Relaxed structures from a DFT study of the gas-phase abstraction InCl3 + SiCl3 → InCl2 + SiCl4

They can include metastable forms and fragments. Learned potentials proposed many of the starting structures.

The reactants' complex (6 Cl, 1 In and 1 Si atoms, doublet), relaxed in ωB97X-D3(BJ):
8
pbc="F F F"
In 0.699 -0.467 -1.566
Cl -0.067 -2.087 -2.997
Cl -0.442 1.568 -1.533
Cl 2.87 -0.442 -0.831
Cl 0.739 1.538 1.915
Si -1.034 0.731 1.361
Cl -0.582 -1.22 0.644
Cl -2.182 0.379 3.007
